Relaxed structures: monolayer ZrNCl on Ta2Se

The learned potential PET-MAD placed the sheet on the contact. DFT then relaxed the sheet and the contact's outer planes.

The sheet on a slab of the contact (Cl24N24Se24Ta48Zr24), relaxed in r2SCAN+rVV10:
144
Lattice="-10.8109 0 0 3.6036 -12.4834 0 0 0 30.7829" pbc="T T F"
Se 1.502 -11.443 7.015
Se -6.006 -10.403 7.015
Se -2.703 -9.363 7.015
Se 0.601 -8.322 7.015
Se -6.907 -7.282 7.015
Se -3.604 -6.242 7.015
Se -0.3 -5.201 7.015
Se -7.808 -4.161 7.015
Se -4.505 -3.121 7.015
Se -1.201 -2.081 7.015
Se -8.709 -1.04 7.015
Se -5.405 0 7.015
Ta -3.904 -11.443 8.25
Ta -0.601 -10.403 8.25
Ta 2.703 -9.363 8.25
Ta -4.805 -8.322 8.25
Ta -1.502 -7.282 8.25
Ta 1.802 -6.242 8.25
Ta -5.706 -5.201 8.25
Ta -2.402 -4.161 8.25
Ta 0.901 -3.121 8.25
Ta -6.607 -2.081 8.25
Ta -3.303 -1.04 8.25
Ta 0 0 8.25
Ta 1.502 -11.443 9.87
Ta -6.006 -10.403 9.87
Ta -2.703 -9.363 9.87
Ta 0.601 -8.322 9.87
Ta -6.907 -7.282 9.87
Ta -3.604 -6.242 9.87
Ta -0.3 -5.201 9.87
Ta -7.808 -4.161 9.87
Ta -4.505 -3.121 9.87
Ta -1.201 -2.081 9.87
Ta -8.709 -1.04 9.87
Ta -5.405 0 9.87
Ta -3.902 -11.443 11.407
Ta -0.601 -10.403 11.409
Ta 2.703 -9.361 11.405
Ta -4.803 -8.321 11.407
Ta -1.501 -7.283 11.41
Ta 1.802 -6.242 11.41
Ta -5.707 -5.201 11.41
Ta -2.404 -4.163 11.407
Ta 0.901 -3.122 11.406
Ta -6.607 -2.081 11.41
Ta -3.306 -1.042 11.405
Ta 0 0 11.4
Ta 1.498 -11.443 13.023
Ta -6 -10.398 13.022
Ta -2.699 -9.362 13.036
Ta 0.601 -8.322 13.036
Ta -6.905 -7.277 13.032
Ta -3.604 -6.242 13.034
Ta -0.302 -5.206 13.034
Ta -7.809 -4.161 13.038
Ta -4.511 -3.123 13.034
Ta -1.207 -2.086 13.021
Ta -8.706 -1.041 13.027
Ta -5.407 -0.001 13.036
Se -8.099 -9.362 14.246
Se -0.002 0.001 14.23
Se -3.905 -11.436 14.259
Se -0.595 -10.408 14.268
Se -4.8 -8.315 14.258
Se -1.501 -7.286 14.271
Se -9.008 -6.241 14.269
Se -5.706 -5.199 14.27
Se -2.409 -4.169 14.256
Se 0.891 -3.12 14.252
Se -6.613 -2.078 14.272
Se -3.304 -1.05 14.253
Cl -5.336 -9.458 17.513
Cl -1.733 -9.434 17.508
Cl 1.867 -9.442 17.528
Cl -7.125 -6.327 17.501
Cl -3.522 -6.314 17.488
Cl 0.081 -6.309 17.504
Cl -8.905 -3.193 17.522
Cl -5.307 -3.19 17.503
Cl -1.702 -3.171 17.513
Cl -10.723 -0.075 17.544
Cl -7.119 -0.084 17.523
Cl -3.519 -0.055 17.527
Zr -7.124 -10.478 19.349
Zr -3.522 -10.477 19.342
Zr 0.081 -10.475 19.346
Zr -5.325 -7.357 19.331
Zr -1.722 -7.354 19.331
Zr 1.883 -7.356 19.337
Zr -7.12 -4.236 19.337
Zr -3.518 -4.232 19.331
Zr 0.087 -4.233 19.338
Zr -5.319 -1.112 19.344
Zr -1.714 -1.112 19.349
Zr -8.92 -1.115 19.351
N -5.32 -11.518 19.788
N -1.721 -11.515 19.784
N 1.883 -11.515 19.79
N -7.126 -8.396 19.777
N -3.524 -8.394 19.772
N 0.077 -8.392 19.777
N -8.922 -5.276 19.775
N -5.318 -5.276 19.769
N -1.718 -5.272 19.769
N -7.116 -2.157 19.784
N -3.517 -2.153 19.779
N 0.089 -2.155 19.786
N -7.122 -10.476 21.506
N -3.52 -10.473 21.503
N 0.082 -10.473 21.505
N -5.324 -7.354 21.494
N -1.723 -7.352 21.493
N 1.883 -7.356 21.497
N -7.121 -4.238 21.497
N -3.52 -4.234 21.494
N 0.085 -4.238 21.498
N -8.92 -1.116 21.508
N -5.318 -1.112 21.504
N -1.715 -1.114 21.506
Zr -3.522 -8.393 21.948
Zr -8.924 -5.277 21.949
Zr -5.32 -5.276 21.946
Zr -1.719 -5.275 21.946
Zr -5.319 -11.516 21.959
Zr -1.719 -11.514 21.956
Zr 1.885 -11.515 21.959
Zr -7.125 -8.394 21.951
Zr 0.079 -8.392 21.951
Zr -7.118 -2.157 21.955
Zr -3.518 -2.155 21.953
Zr 0.087 -2.157 21.956
Cl -5.321 -9.43 23.758
Cl -1.72 -9.43 23.757
Cl 1.884 -9.431 23.758
Cl -7.123 -6.316 23.754
Cl -3.521 -6.314 23.753
Cl 0.081 -6.315 23.754
Cl -8.923 -3.2 23.758
Cl -5.319 -3.198 23.756
Cl -1.718 -3.199 23.756
Cl -10.725 -0.074 23.762
Cl -7.12 -0.072 23.761
Cl -3.519 -0.073 23.761
